Relaxed structures from a DFT study of an O vacancy holding one H in amorphous In-Sn-Zn oxide (In:Sn:Zn = 1:1:1)

They can include metastable forms and reference structures, such as a clean host or a free molecule. Learned potentials proposed many of the starting structures, and made any amorphous part.

A periodic cell (HIn20O89Sn20Zn20, charge +1), relaxed in r2SCAN:
150
Lattice="12.3879 0 0 0 12.3879 0 0 0 12.3879" pbc="T T T"
O 3.359 5.48 0.019
O 11.737 0.259 0.091
O 8.288 0.003 0.229
In 10.762 6.807 0.223
In 7.415 1.88 0.312
O 2.893 12.343 0.263
O 2.577 2.97 0.391
Sn 1.453 4.712 0.385
O 4.669 10.521 0.369
Sn 1.283 1.298 0.471
O 12.318 3.273 0.464
O 5.428 7.345 0.747
O 11.907 8.756 0.91
O 0.409 6.318 1.083
Sn 7.399 7.508 1.143
O 9.778 1.988 1.221
O 9.757 10.457 1.159
In 7.481 10.796 1.388
O 10.203 4.824 1.541
Sn 10.279 12.366 1.458
Sn 1.324 8.277 1.694
Zn 4.193 6.283 1.832
O 2.119 10.167 1.784
O 4.693 4.302 1.873
O 9.477 7.461 1.89
O 7.419 5.752 2.17
H 11.195 2.08 2.329
O 7.117 2.443 2.287
Zn 10.649 9.041 2.399
In 3.756 11.629 2.393
O 6.109 12.012 2.393
Zn 11.728 4.087 2.517
O 7.18 9.045 2.526
O 1.42 4.298 2.555
O 4.053 1.336 2.689
O 2.594 7.022 2.806
O 11.712 11.827 2.861
Zn 6.415 4.301 2.95
O 9.219 0.063 3.244
In 3.298 3.283 3.191
Sn 9.173 5.843 3.229
Zn 5.357 8.853 3.172
In 9.024 2.186 3.317
O 11.322 2.348 3.26
O 0.045 8.015 3.34
In 0.676 0.903 3.621
Sn 5.938 1.312 3.555
In 0.765 6.039 3.576
O 5.159 7.094 3.892
O 4.31 10.217 3.856
O 8.578 4.071 4.014
O 11.046 5.5 4.07
O 10.071 9.622 4.127
O 5.29 3.186 4.255
O 2.264 12.015 4.327
Zn 8.299 9.067 4.375
O 2.041 2.268 4.629
O 8.235 7.119 4.569
Sn 10.604 11.504 4.623
O 7.621 1.647 4.873
In 3.292 6.968 5.04
Zn 2.648 10.192 4.974
O 5.115 0.428 5.138
O 3.321 4.818 5.135
O 11.738 0.665 5.404
O 1.982 8.507 5.443
In 12.286 8.554 5.363
O 6.736 9.365 5.526
O 12.235 10.549 5.505
Zn 5.482 10.909 5.542
O 0.87 5.696 5.638
Sn 6.419 7.167 5.594
O 6.489 5.141 5.708
Sn 3.23 0.796 5.752
In 7.997 3.577 6.037
In 1.625 3.679 6.237
Sn 4.909 3.978 6.157
O 11.909 3.424 6.277
Sn 11.266 5.332 6.259
O 9.413 11.496 6.29
Zn 8.045 0.489 6.375
O 4.61 7.385 6.548
O 11.084 7.405 6.52
O 3.692 11.164 6.466
O 9.329 5.052 6.639
Zn 10.991 1.839 6.81
O 3.609 2.558 6.768
In 0.41 11.79 7.02
O 1.829 0.874 7.25
O 9.105 2.142 7.213
O 6.662 11.733 7.244
O 6.305 2.931 7.287
O 7.063 7.47 7.5
Zn 6.997 9.554 7.624
Zn 8.309 6.042 7.913
O 4.657 4.954 8.046
O 1.657 10.557 8.174
O 11.388 0.349 8.259
O 11.633 5.604 8.28
O 1.612 3.671 8.379
Zn 5.085 7.507 8.446
O 11.289 9.604 8.363
Sn 3.592 10.776 8.442
In 9.821 11.123 8.37
Sn 11.196 7.575 8.591
O 5.218 9.621 8.551
O 4.204 0.301 8.936
Sn 6.29 0.297 8.95
In 2.563 1.828 9.041
O 9.321 7.154 9.096
O 8.405 0.326 9.165
Sn 5.829 3.752 9.169
O 7.766 4.506 9.165
In 8.801 2.482 9.307
In 2.886 4.989 9.314
O 8.184 9.904 9.271
Zn 0.603 9.726 9.486
O 0.483 7.816 9.642
O 6.654 2.059 9.844
Zn 12.035 4.62 9.83
O 3.638 6.865 9.83
O 3.926 3.223 10.106
O 6.28 7.777 10.244
In 11.69 0.665 10.346
O 10.697 2.575 10.336
O 3.474 10.114 10.375
Sn 8.356 8.248 10.484
O 10.309 11.406 10.508
O 1.253 1.349 10.693
O 6.214 11.682 10.709
O 1.277 5.196 10.784
Zn 1.889 7.237 10.779
Zn 8.334 11.557 10.818
In 5.52 9.649 10.925
O 5.786 4.737 11.123
Zn 7.784 5.066 11.087
O 10.762 5.205 11.243
O 10.268 8.388 11.198
O 0.764 10.607 11.197
Zn 4.933 6.635 11.349
O 8.443 3.314 11.625
O 8.29 6.689 11.886
In 11.221 10.117 11.881
Zn 4.819 0.065 12.049
O 7.447 9.31 12.152
Sn 2.558 10.349 12.153
O 5.383 1.886 12.344
Sn 10.376 3.511 12.254
Sn 4.408 3.64 12.253
O 2.328 8.291 12.313

A periodic cell (HIn20O89Sn20Zn20, charge +1), relaxed in HSE06:
150
Lattice="12.3879 0 0 0 12.3879 0 0 0 12.3879" pbc="T T T"
O 3.336 5.464 0.013
O 11.768 0.206 0.095
O 2.864 12.346 0.109
O 8.269 0.007 0.207
In 10.746 6.772 0.248
In 7.362 1.842 0.317
O 4.653 10.566 0.328
O 2.573 2.966 0.41
Sn 1.437 4.704 0.389
Sn 1.28 1.278 0.49
O 12.301 3.286 0.465
O 5.431 7.301 0.71
O 11.929 8.78 0.924
O 0.392 6.309 1.09
O 9.78 10.487 1.139
O 9.823 1.952 1.242
Sn 7.371 7.498 1.151
In 7.565 10.791 1.385
O 10.181 4.808 1.535
Sn 10.352 12.359 1.494
Sn 1.338 8.313 1.699
O 2.157 10.193 1.742
O 4.667 4.276 1.842
Zn 4.157 6.292 1.79
O 9.467 7.439 1.891
O 7.404 5.752 2.184
In 3.999 11.54 2.167
O 7.09 2.416 2.286
H 11.191 2.074 2.35
Zn 10.654 9.029 2.391
O 6.204 11.988 2.435
Zn 11.717 4.072 2.503
O 1.43 4.302 2.542
O 7.175 9.045 2.5
O 4.042 1.211 2.682
O 2.587 7.04 2.789
Zn 6.38 4.282 2.913
O 11.736 11.816 2.913
In 3.277 3.181 3.086
O 9.253 0.072 3.244
Sn 9.162 5.825 3.219
In 9.008 2.168 3.296
O 11.335 2.346 3.273
O 0.08 8.042 3.352
Zn 5.45 8.945 3.395
In 0.764 6.049 3.53
Sn 5.924 1.298 3.571
In 0.665 0.906 3.679
O 4.292 10.331 3.842
O 5.156 7.14 3.933
O 8.604 4.047 4.001
O 11.042 5.508 4.042
O 10.006 9.67 4.054
O 5.221 3.171 4.215
Zn 8.294 9.033 4.372
O 2.077 2.28 4.615
O 8.225 7.093 4.559
Sn 10.574 11.488 4.652
O 1.948 12.02 4.817
O 7.604 1.651 4.859
Zn 2.728 10.241 5.022
In 3.311 6.974 5.062
O 5.082 0.473 5.157
O 3.321 4.864 5.226
O 11.684 0.663 5.411
O 2.046 8.54 5.444
In 12.376 8.538 5.379
O 6.686 9.35 5.466
O 0.855 5.73 5.587
Sn 6.428 7.135 5.606
Zn 5.525 10.982 5.62
O 6.484 5.117 5.655
O 12.038 10.477 5.664
Sn 3.23 0.83 5.833
In 8.011 3.585 6.016
Sn 4.913 3.976 6.139
In 1.655 3.732 6.22
Sn 11.27 5.335 6.22
O 11.946 3.445 6.271
O 9.367 11.49 6.297
Zn 8.063 0.525 6.385
O 11.122 7.402 6.494
O 3.77 11.21 6.536
O 9.336 5.064 6.608
O 4.638 7.365 6.57
Zn 11.018 1.854 6.831
O 3.626 2.584 6.774
In 0.501 11.845 6.906
O 9.12 2.167 7.21
O 6.666 11.752 7.235
O 6.326 2.956 7.261
O 1.871 0.913 7.368
O 7.114 7.47 7.47
Zn 7.011 9.518 7.653
Zn 8.345 6.026 7.938
O 4.689 4.94 8.05
O 1.678 10.561 8.126
O 11.44 0.319 8.243
O 11.587 5.597 8.251
In 9.861 11.126 8.347
O 1.647 3.729 8.353
O 11.237 9.56 8.42
Zn 5.072 7.542 8.453
Sn 3.592 10.797 8.476
Sn 11.185 7.563 8.551
O 5.223 9.645 8.554
Sn 6.298 0.277 8.938
O 4.214 0.296 9.048
O 8.399 0.314 9.138
In 2.516 1.877 9.106
O 9.335 7.149 9.129
Sn 5.843 3.745 9.15
O 7.78 4.476 9.181
In 8.786 2.457 9.294
In 2.916 5.006 9.298
O 8.207 9.893 9.282
Zn 0.597 9.704 9.403
O 0.486 7.78 9.581
O 6.644 2.046 9.804
O 3.637 6.867 9.826
Zn 12.048 4.758 9.853
O 3.912 3.231 10.104
O 6.289 7.803 10.227
In 11.683 0.646 10.338
O 10.594 2.479 10.398
O 3.491 10.088 10.378
Sn 8.366 8.249 10.504
O 10.324 11.395 10.493
O 1.202 1.397 10.715
O 6.217 11.675 10.68
O 1.296 5.204 10.794
Zn 1.878 7.243 10.769
Zn 8.361 11.568 10.803
In 5.544 9.658 10.928
O 5.767 4.722 11.093
Zn 7.772 5.039 11.116
O 0.75 10.562 11.136
O 10.742 5.174 11.261
Zn 4.959 6.625 11.315
O 10.246 8.365 11.271
O 8.404 3.312 11.718
Zn 4.709 0.13 11.773
O 8.244 6.691 11.89
In 11.226 10.099 11.862
Sn 2.516 10.347 12.109
Sn 4.384 3.648 12.224
O 7.441 9.31 12.153
O 5.347 1.892 12.307
Sn 10.354 3.474 12.261
O 2.301 8.3 12.305

A periodic cell (HIn20O89Sn20Zn20, charge +1), relaxed in r2SCAN:
150
Lattice="12.3879 0 0 0 12.3879 0 0 0 12.3879" pbc="T T T"
O 12.005 0.518 0.116
O 2.653 2.974 0.202
In 10.735 6.788 0.185
O 0.077 3.219 0.349
In 7.501 1.925 0.37
Sn 1.575 4.794 0.382
O 7.391 12.242 0.425
O 2.512 0.069 0.517
O 4.474 10.707 0.479
O 5.423 7.478 0.771
O 11.838 8.717 0.917
O 9.633 1.819 1.002
O 0.374 6.286 1.113
Sn 7.43 7.615 1.099
O 9.921 10.918 1.091
O 10.298 4.601 1.598
Sn 10.823 0.222 1.72
Sn 1.298 8.256 1.703
O 4.792 4.287 1.814
O 1.977 10.165 1.789
Zn 4.26 6.289 1.891
O 9.506 7.441 1.863
O 7.427 5.8 2.142
In 8.004 11.078 2.092
O 7.162 2.419 2.363
Zn 11.883 3.639 2.361
O 1.759 4.288 2.358
In 3.441 11.681 2.429
Zn 10.763 8.892 2.542
O 7.188 9.124 2.462
O 4.228 1.241 2.659
O 2.512 6.969 2.768
O 11.434 1.869 2.889
Zn 6.463 4.301 2.933
Zn 5.295 8.908 2.919
In 3.4 3.226 3.144
O 11.934 11.647 3.118
O 9.371 0.126 3.26
In 9.135 2.237 3.256
Sn 9.116 5.9 3.279
In 0.478 5.858 3.419
O 0.047 8.036 3.363
O 6.563 11.8 3.398
Sn 6.03 1.317 3.714
O 4.253 10.245 3.728
O 5.069 7.158 3.767
O 9.707 9.846 3.792
H 12.217 4.108 3.858
O 8.667 4.077 4.021
In 0.545 0.918 4.057
O 5.275 3.192 4.252
O 10.819 6.044 4.286
O 2.246 12.049 4.328
Zn 8.149 9.059 4.429
O 2.041 2.294 4.613
O 8.094 7.147 4.573
Sn 10.542 11.407 4.73
O 7.741 1.72 4.923
In 3.178 6.936 4.898
Zn 2.734 10.204 5.005
O 3.255 4.791 5.121
Zn 5.578 11.024 5.197
O 5.103 0.593 5.32
Sn 6.277 7.174 5.54
In 0.05 8.367 5.458
O 2.058 8.558 5.482
O 6.604 9.355 5.543
O 11.568 0.617 5.594
O 6.436 5.139 5.59
O 0.787 5.896 5.569
O 12.051 10.383 5.642
Sn 3.211 0.785 5.818
In 7.985 3.585 6.049
Sn 4.861 4.013 6.146
In 1.549 3.83 6.157
O 11.838 3.525 6.267
Sn 11.163 5.474 6.293
O 9.312 11.403 6.335
Zn 8.046 0.495 6.392
O 3.695 11.177 6.439
O 4.476 7.283 6.458
O 9.257 5.074 6.676
O 11.014 7.547 6.652
O 3.526 2.593 6.814
Zn 10.96 1.934 6.939
In 0.282 11.664 7.14
O 1.696 0.825 7.167
O 6.259 2.976 7.241
O 9.068 2.146 7.308
O 6.681 11.746 7.261
O 6.905 7.439 7.472
Zn 6.881 9.587 7.572
Zn 8.191 6.077 7.882
O 4.653 5.005 8.018
O 1.647 10.498 8.184
O 11.274 0.317 8.304
O 1.571 3.796 8.31
O 11.569 5.689 8.307
Zn 5.001 7.482 8.368
Sn 3.577 10.789 8.421
O 11.234 9.72 8.545
In 9.653 11.137 8.473
O 5.119 9.559 8.554
Sn 11.107 7.669 8.706
O 4.173 0.331 8.813
In 2.616 1.924 8.799
Sn 6.266 0.282 8.954
Sn 5.816 3.777 9.126
O 7.738 4.511 9.14
O 9.231 7.123 9.091
O 8.112 9.831 9.159
O 8.339 0.304 9.349
In 2.89 5.039 9.282
In 8.737 2.459 9.383
O 0.479 7.835 9.632
Zn 0.603 9.743 9.556
O 6.58 2.069 9.803
Zn 12.1 4.746 9.816
O 3.617 6.909 9.805
O 3.92 3.263 10.04
In 11.565 0.586 10.345
O 1.209 1.337 10.315
O 6.217 7.763 10.267
O 10.658 2.498 10.389
Sn 8.288 8.255 10.444
O 3.407 10.196 10.421
O 6.119 11.569 10.613
Zn 1.918 7.326 10.744
O 10.136 11.447 10.693
O 1.325 5.251 10.802
Zn 7.789 5.109 11.038
In 5.435 9.615 10.952
O 5.801 4.778 11.073
O 10.299 8.341 11.083
Zn 8.165 11.461 11.134
O 0.64 10.709 11.221
O 10.812 5.16 11.263
Zn 4.921 6.653 11.359
O 8.427 3.36 11.586
O 8.318 6.697 11.886
In 11.115 10.076 11.91
O 7.546 9.345 12.039
Sn 10.379 3.456 12.241
Sn 4.515 3.651 12.208
Sn 2.448 10.466 12.181
Sn 1.345 1.526 12.28
O 5.451 1.907 12.347
O 2.263 8.37 12.3
Zn 5.331 12.359 12.319
O 3.466 5.507 12.383

A periodic cell (HIn20O89Sn20Zn20, charge +1), relaxed in HSE06:
150
Lattice="12.3879 0 0 0 12.3879 0 0 0 12.3879" pbc="T T T"
O 5.433 1.937 0
Sn 1.201 1.482 0.133
O 3.351 5.449 0.079
In 10.743 6.941 0.15
O 0 3.281 0.15
In 7.491 1.953 0.412
Sn 1.444 4.761 0.413
O 7.457 12.29 0.414
O 2.478 0.03 0.535
O 2.562 2.957 0.461
O 4.49 10.758 0.523
O 5.388 7.474 0.769
O 11.859 8.802 0.904
O 9.79 1.901 1.115
O 0.356 6.35 1.082
Sn 7.402 7.65 1.053
O 9.944 10.964 1.095
Sn 10.92 0.249 1.691
O 10.34 4.573 1.685
Sn 1.291 8.274 1.686
O 2.031 10.132 1.817
O 4.688 4.28 1.909
Zn 4.215 6.291 1.882
O 9.532 7.466 1.858
O 7.415 5.845 2.046
O 0.251 1.554 2.103
In 8.067 11.133 2.106
O 7.155 2.419 2.376
Zn 11.832 3.373 2.412
O 7.205 9.154 2.411
In 3.501 11.668 2.407
O 1.315 4.232 2.512
Zn 10.736 9.022 2.491
O 4.245 1.233 2.69
O 2.459 6.943 2.781
Zn 5.319 8.88 2.897
Zn 6.454 4.345 2.977
O 11.897 11.597 3.128
In 3.344 3.183 3.183
Sn 9.118 5.882 3.179
O 9.514 0.274 3.252
In 9.106 2.362 3.307
In 0.436 5.95 3.383
O 12.373 8.073 3.351
O 6.677 11.863 3.427
Sn 6.036 1.351 3.739
H 10.896 2.74 3.748
O 4.348 10.262 3.719
O 5.068 7.153 3.787
O 9.647 9.957 3.759
In 0.707 0.772 3.975
O 8.37 4.199 3.967
O 10.862 5.708 4.175
O 5.248 3.188 4.299
Zn 8.158 9.015 4.364
O 2.359 12 4.377
O 8.113 7.115 4.523
O 2.087 2.257 4.654
Sn 10.546 11.479 4.721
O 7.736 1.781 4.939
In 3.201 6.891 4.918
Zn 2.89 10.159 5.042
O 3.263 4.771 5.172
Zn 5.678 11.037 5.154
O 5.137 0.572 5.322
In 0.089 8.462 5.413
O 2.088 8.535 5.432
O 11.67 0.66 5.496
O 0.789 5.81 5.48
O 6.646 9.338 5.535
Sn 6.3 7.175 5.551
O 6.393 5.158 5.677
O 12.03 10.429 5.657
Sn 3.27 0.761 5.884
In 7.961 3.647 6.05
O 11.89 3.516 6.243
In 1.587 3.78 6.183
Sn 4.862 3.982 6.199
Sn 11.204 5.426 6.246
O 9.363 11.507 6.341
Zn 8.051 0.563 6.42
O 4.498 7.295 6.467
O 11.081 7.51 6.528
O 3.741 11.176 6.495
O 9.289 5.094 6.662
Zn 10.975 1.926 6.858
O 3.57 2.551 6.862
In 0.326 11.684 7.132
O 1.75 0.804 7.223
O 9.096 2.214 7.279
O 6.286 3.003 7.304
O 6.697 11.78 7.27
O 6.945 7.435 7.463
Zn 6.887 9.59 7.564
Zn 8.232 6.077 7.925
O 4.624 4.967 8.078
O 1.673 10.485 8.181
O 11.313 0.348 8.261
O 1.619 3.764 8.307
O 11.598 5.701 8.253
Zn 5.022 7.475 8.383
O 11.246 9.708 8.469
Sn 3.591 10.798 8.46
In 9.68 11.159 8.459
Sn 11.138 7.68 8.573
O 5.132 9.569 8.563
O 4.183 0.332 8.85
In 2.576 1.899 8.905
Sn 6.271 0.307 8.952
O 9.298 7.177 9.085
O 8.133 9.848 9.131
Sn 5.789 3.785 9.197
O 7.709 4.533 9.211
O 8.341 0.358 9.295
In 8.706 2.505 9.332
In 2.861 5.015 9.334
Zn 0.602 9.719 9.531
O 0.418 7.811 9.645
O 6.574 2.082 9.832
O 3.592 6.882 9.838
Zn 12.02 4.876 9.874
O 3.874 3.256 10.135
O 6.225 7.748 10.235
In 11.554 0.739 10.279
O 10.553 2.587 10.378
Sn 8.307 8.291 10.427
O 1.205 1.397 10.465
O 3.475 10.214 10.453
O 10.155 11.495 10.6
O 6.159 11.597 10.606
O 1.29 5.271 10.821
Zn 1.881 7.319 10.769
In 5.493 9.63 10.894
Zn 7.71 5.122 11.129
Zn 8.207 11.544 11.095
O 5.726 4.763 11.15
O 10.232 8.485 11.159
O 0.717 10.605 11.214
O 10.741 5.268 11.309
Zn 4.898 6.659 11.364
O 8.399 3.413 11.722
O 8.298 6.751 11.858
In 11.158 10.206 11.888
O 7.472 9.346 11.999
Sn 2.487 10.464 12.199
O 11.902 0.355 12.331
Sn 10.35 3.547 12.265
Sn 4.402 3.623 12.274
O 2.288 8.367 12.314
Zn 5.353 12.38 12.299
